Relaxed structures: P-6m2 MoP(10-11) on Fm-3m HfO2(111)

4 cells of MoP(10-11) on 5 of HfO2(111), with [01-1-1] along [1-21]; the film is strained by +4.8% and −4.1% in the plane and +0.1% along its normal. The learned potential PET-MAD placed the film on the substrate, for up to three pairs of terminations. DFT then relaxed up to 6 Å on each side of the interface, with the rest of the substrate held and the rest of the film rigid, and the same atoms of each slab alone.

The interface (35 Hf, 24 Mo, 70 O and 24 P atoms), relaxed in r2SCAN+rVV10:
153
Lattice="0 6.1702 0 -8.9059 -3.0851 0 0 0 46.08" pbc="T T F"
O -8.904 -1.029 7.037
O -5.342 -1.029 7.037
O -7.123 2.056 7.037
O -3.56 2.056 7.037
O -1.779 5.142 7.037
Hf -7.128 -0.006 7.835
Hf -3.565 -0.006 7.835
Hf -5.346 3.079 7.835
Hf -1.784 3.079 7.835
Hf -0.003 6.164 7.835
O -7.124 -2.058 8.568
O -8.905 1.027 8.568
O -5.343 1.027 8.568
O -1.78 1.027 8.568
O -3.561 4.112 8.568
O -7.125 -0.002 9.969
O -3.562 -0.002 9.969
O -5.343 3.083 9.969
O -1.781 3.083 9.969
O 0 6.168 9.969
Hf -7.131 -2.059 10.711
Hf -5.35 1.026 10.711
Hf -1.787 1.026 10.711
Hf -3.569 4.111 10.711
Hf -0.006 4.111 10.711
O -5.344 -1.03 11.439
O -7.125 2.055 11.439
O -3.563 2.055 11.439
O 0 2.055 11.439
O -1.782 5.14 11.439
O -7.125 -2.057 12.907
O -5.343 1.028 12.907
O -1.781 1.028 12.907
O -3.562 4.114 12.907
O 0 4.114 12.907
Hf -5.343 -1.028 13.634
Hf -7.125 2.057 13.634
Hf -3.562 2.057 13.634
Hf 0 2.057 13.634
Hf -1.781 5.142 13.634
O -7.125 0 14.361
O -3.562 0 14.361
O 0 0 14.361
O -5.343 3.085 14.361
O -1.781 3.085 14.361
O -5.343 -1.028 15.815
O -7.125 2.057 15.815
O -3.562 2.057 15.815
O 0 2.057 15.815
O -1.781 5.142 15.815
Hf -7.125 0 16.542
Hf -3.562 0 16.542
Hf 0 0 16.542
Hf -5.343 3.085 16.542
Hf -1.781 3.085 16.542
O -7.125 -2.057 17.269
O -5.343 1.028 17.269
O -1.781 1.028 17.269
O -3.562 4.114 17.269
O 0 4.114 17.269
O -7.125 0 18.724
O -3.562 0 18.724
O 0 0 18.724
O -5.343 3.085 18.724
O -1.781 3.085 18.724
Hf -7.125 -2.057 19.451
Hf -5.343 1.028 19.451
Hf -1.781 1.028 19.451
Hf -3.562 4.114 19.451
Hf 0 4.114 19.451
O -5.343 -1.028 20.178
O -7.125 2.057 20.178
O -3.562 2.057 20.178
O 0 2.057 20.178
O -1.781 5.142 20.178
O -8.863 0.99 21.626
O -5.386 0.985 21.62
O -1.744 1.103 21.613
O -3.578 4.098 21.648
O -7.159 -2.022 21.707
Hf -3.612 2.055 22.308
Hf -1.798 5.133 22.349
Hf -5.319 -1.049 22.408
Hf -7.153 2.062 22.412
Hf -0.026 2.058 22.39
O -3.502 0.072 22.977
O -5.419 2.97 23.066
O -1.693 3.174 23.146
O -0.129 6.121 23.132
O -7.055 0.043 23.291
O -4.773 -1.322 24.4
O -3.464 2.084 24.383
O -0.015 1.981 24.648
O -7.29 2.319 24.684
O -1.927 5.132 24.675
Hf -3.603 0.186 25.17
Hf -0.221 -0.02 25.325
Hf -5.373 3.111 25.287
Hf -1.851 3.069 25.307
Hf -7.267 0.164 25.386
O -5.39 0.973 25.537
O -0.108 4.123 26.04
O -6.642 -1.623 26.11
O -1.887 1.08 26.113
O -3.611 3.423 26.382
Mo -6.537 -0.992 28.207
Mo -2.13 0.583 28.244
Mo -8.75 1.338 28.191
P -6.274 1.427 28.216
P -8.528 -2.472 28.326
P -4.081 -0.814 28.273
Mo -4.351 2.896 28.281
P -1.79 2.946 28.507
Mo -4.647 0.64 30.204
Mo -0.16 2.179 30.229
Mo -6.854 2.933 30.184
Mo -2.414 4.539 30.229
P -6.57 -0.867 30.582
P -2.113 0.714 30.603
P -8.804 1.464 30.591
P -4.35 3.013 30.597
Mo -5.018 -1.658 32.34
Mo -0.565 -0.111 32.344
Mo -7.234 0.652 32.333
Mo -2.799 2.204 32.346
P -6.949 3.012 32.64
P -4.718 0.697 32.653
P -0.269 2.244 32.655
P -2.495 4.555 32.656
Mo -7.609 -1.646 34.417
Mo -3.156 -0.103 34.417
Mo -5.383 2.211 34.417
Mo -0.93 3.753 34.417
P -5.067 -1.619 34.777
P -0.614 -0.076 34.777
P -7.294 0.695 34.777
P -2.841 2.238 34.777
Mo -5.725 -0.089 36.513
Mo -1.272 1.453 36.513
Mo -7.951 2.224 36.513
Mo -3.498 3.767 36.513
P -7.612 -1.597 36.862
P -3.159 -0.054 36.862
P -5.385 2.26 36.862
P -0.932 3.802 36.862
Mo -8.237 -0.048 38.502
Mo -3.784 1.494 38.502
Mo -6.011 3.808 38.502
Mo -1.558 5.351 38.502
P -5.777 0.01 39.006
P -1.324 1.553 39.006
P -8.003 2.324 39.006
P -3.55 3.867 39.006

The strained slab of P-6m2 MoP(10-11) alone (24 Mo and 24 P atoms), relaxed in r2SCAN+rVV10:
48
Lattice="0 6.1702 0 -8.9059 -3.0851 0 0 0 24" pbc="T T F"
P -8.394 -2.374 6.597
P -3.941 -0.831 6.596
P -6.167 1.483 6.596
P -1.714 3.026 6.596
Mo -6.425 -0.909 6.656
Mo -1.972 0.634 6.656
Mo -8.65 1.405 6.656
Mo -4.198 2.947 6.656
Mo -4.509 0.687 8.585
Mo -0.056 2.23 8.585
Mo -6.735 3.001 8.585
Mo -2.283 4.544 8.585
P -6.464 -0.811 8.938
P -2.01 0.732 8.938
P -8.69 1.503 8.938
P -4.237 3.045 8.938
Mo -4.881 -1.61 10.697
Mo -0.428 -0.068 10.697
Mo -7.107 0.704 10.697
Mo -2.654 2.246 10.697
P -4.583 0.744 11.008
P -0.13 2.286 11.008
P -6.81 3.058 11.008
P -2.357 4.6 11.008
Mo -7.456 -1.595 12.773
Mo -3.003 -0.053 12.773
Mo -5.23 2.261 12.773
Mo -0.777 3.804 12.773
P -4.914 -1.568 13.132
P -0.462 -0.025 13.132
P -7.141 0.746 13.132
P -2.688 2.288 13.132
Mo -5.572 -0.039 14.868
Mo -1.119 1.504 14.868
Mo -7.798 2.275 14.868
Mo -3.345 3.818 14.868
P -7.459 -1.546 15.217
P -3.006 -0.004 15.217
P -5.233 2.31 15.217
P -0.78 3.853 15.217
Mo -8.084 0.002 16.857
Mo -3.631 1.545 16.857
Mo -5.858 3.859 16.857
Mo -1.405 5.402 16.857
P -5.624 0.061 17.362
P -1.171 1.604 17.362
P -7.85 2.375 17.362
P -3.397 3.918 17.362
